Relaxed surfaces of Sr2Pt (Fm-3m)

Miller indices refer to the conventional cell with roughly a = 7.4 Å. A slab's termination, or an adsorbate's site, needn't be the most stable one. Unless it was free, the lattice is the bulk crystal's, which may come from another functional.

A (111) slab (4 Pt and 8 Sr atoms), relaxed in r2SCAN+rVV10:
12
Lattice="5.1671 0 0 -2.5836 4.4748 0 0 0 30.1662" pbc="T T F"
Sr 2.584 1.492 7.509
Pt 0 0 8.776
Sr 0 2.983 9.796
Sr 0 0 11.883
Pt 0 2.983 12.976
Sr 2.584 1.492 14.023
Sr 0 2.983 16.144
Pt 2.584 1.492 17.19
Sr 0 0 18.283
Sr 2.584 1.492 20.371
Pt 0 0 21.39
Sr 0 2.983 22.657

A (331) slab (9 Pt and 18 Sr atoms), relaxed in r2SCAN+rVV10:
27
Lattice="5.1671 0 0 2.5836 11.2615 0 0 0 29.6497" pbc="T T F"
Sr 2.584 2.191 7.662
Pt 5.167 0.3 8.326
Sr 5.167 9.781 8.408
Sr 5.167 5.781 9.107
Pt 2.584 4.132 9.935
Sr 5.167 2.379 10.413
Sr 2.584 10.09 11.017
Pt 5.167 8.289 11.249
Sr 2.584 6.528 11.759
Sr 2.584 2.994 12.86
Pt 5.167 1.188 13.258
Sr 5.167 10.656 13.524
Sr 5.167 7.088 14.256
Pt 2.584 5.334 14.825
Sr 5.167 3.581 15.394
Sr 5.167 0.013 16.125
Pt 5.167 9.481 16.392
Sr 2.584 7.674 16.79
Sr 2.584 4.141 17.891
Pt 5.167 2.38 18.4
Sr 2.584 0.579 18.633
Sr 5.167 8.29 19.237
Pt 2.584 6.537 19.714
Sr 5.167 4.888 20.542
Sr 5.167 0.887 21.242
Pt 5.167 10.369 21.324
Sr 2.584 8.478 21.987

A (110) slab (12 Pt and 24 Sr atoms), relaxed in r2SCAN+rVV10:
36
Lattice="5.1671 0 0 0 14.6148 0 0 0 30.9013" pbc="T T F"
Sr 2.584 1.909 7.785
Sr 2.584 12.705 7.785
Pt 0 0 8.033
Sr 0 5.32 10.004
Sr 0 9.295 10.004
Pt 2.584 3.542 10.378
Pt 2.584 11.072 10.378
Sr 0 1.755 10.459
Sr 0 12.86 10.459
Pt 0 7.307 12.664
Sr 2.584 5.488 12.776
Sr 2.584 9.127 12.776
Pt 0 0 12.999
Sr 2.584 1.83 12.954
Sr 2.584 12.785 12.954
Sr 0 1.879 15.451
Pt 2.584 3.726 15.451
Sr 0 5.531 15.451
Sr 0 9.084 15.451
Pt 2.584 10.889 15.451
Sr 0 12.736 15.451
Pt 0 0 17.902
Sr 2.584 1.83 17.947
Sr 2.584 12.785 17.947
Sr 2.584 5.488 18.126
Sr 2.584 9.127 18.126
Pt 0 7.307 18.237
Sr 0 1.755 20.443
Sr 0 12.86 20.443
Pt 2.584 3.542 20.524
Pt 2.584 11.072 20.524
Sr 0 5.32 20.897
Sr 0 9.295 20.897
Pt 0 0 22.868
Sr 2.584 1.909 23.116
Sr 2.584 12.705 23.116

A (211) slab (20 Pt and 40 Sr atoms), relaxed in r2SCAN+rVV10:
60
Lattice="10.3342 0 0 0 12.6568 0 0 0 30.3162" pbc="T T F"
Sr 7.751 12.632 7.448
Sr 2.584 0.444 7.568
Pt 2.584 3.371 7.94
Sr 5.174 9.353 8.978
Sr 10.327 9.353 8.978
Sr 0.012 2.806 9.162
Sr 5.155 2.806 9.162
Pt 5.198 12.429 9.285
Pt 10.303 12.429 9.285
Sr 2.584 5.384 10.226
Sr 7.751 5.52 10.566
Pt 2.584 8.505 10.726
Pt 7.751 8.519 10.762
Sr 2.584 11.518 10.802
Sr 7.751 11.553 10.837
Pt 5.183 4.236 12.003
Pt 10.318 4.236 12.003
Sr 0.078 7.454 12.17
Sr 5.089 7.454 12.17
Sr 0.013 0.975 12.281
Sr 5.154 0.975 12.281
Sr 2.584 3.236 13.518
Sr 7.751 3.165 13.535
Sr 2.584 9.548 13.74
Sr 7.751 9.462 13.69
Pt 2.584 0.012 13.774
Pt 7.751 12.653 13.771
Sr 5.2 5.275 15.031
Sr 10.301 5.275 15.031
Pt 0.01 8.438 15.158
Pt 5.157 8.438 15.158
Sr 5.2 11.601 15.285
Sr 10.301 11.601 15.285
Pt 2.584 4.207 16.542
Pt 7.751 4.223 16.545
Sr 2.584 7.328 16.576
Sr 7.751 7.414 16.626
Sr 2.584 0.983 16.798
Sr 7.751 1.054 16.781
Sr 0.013 3.244 18.035
Sr 5.154 3.244 18.035
Sr 0.078 9.422 18.146
Sr 5.089 9.422 18.146
Pt 5.183 12.64 18.314
Pt 10.318 12.64 18.314
Sr 7.751 5.323 19.479
Sr 2.584 5.358 19.514
Pt 2.584 8.371 19.59
Pt 7.751 8.357 19.554
Sr 7.751 11.356 19.75
Sr 2.584 11.492 20.091
Pt 5.198 4.447 21.032
Pt 10.303 4.447 21.032
Sr 0.012 1.412 21.154
Sr 5.155 1.412 21.154
Sr 5.174 7.523 21.338
Sr 10.327 7.523 21.338
Pt 2.584 0.848 22.376
Sr 2.584 3.775 22.748
Sr 7.751 4.244 22.868
